Relaxed crystal structures

HfTiO4 (P2/c), relaxed in r2SCAN:
{"group": "P2/c", "cell": {"a": 5.475, "b": 5.488, "c": 5.749, "beta": 118.1}, "sites": [["Ti", "2e", 0, 0.1207, 0.25], ["Hf", "2f", 0.5, 0.6308, 0.25], ["O", "4g", 0.1951, 0.1151, 0.6541], ["O", "4g", 0.7136, 0.6332, 0.6634]]}
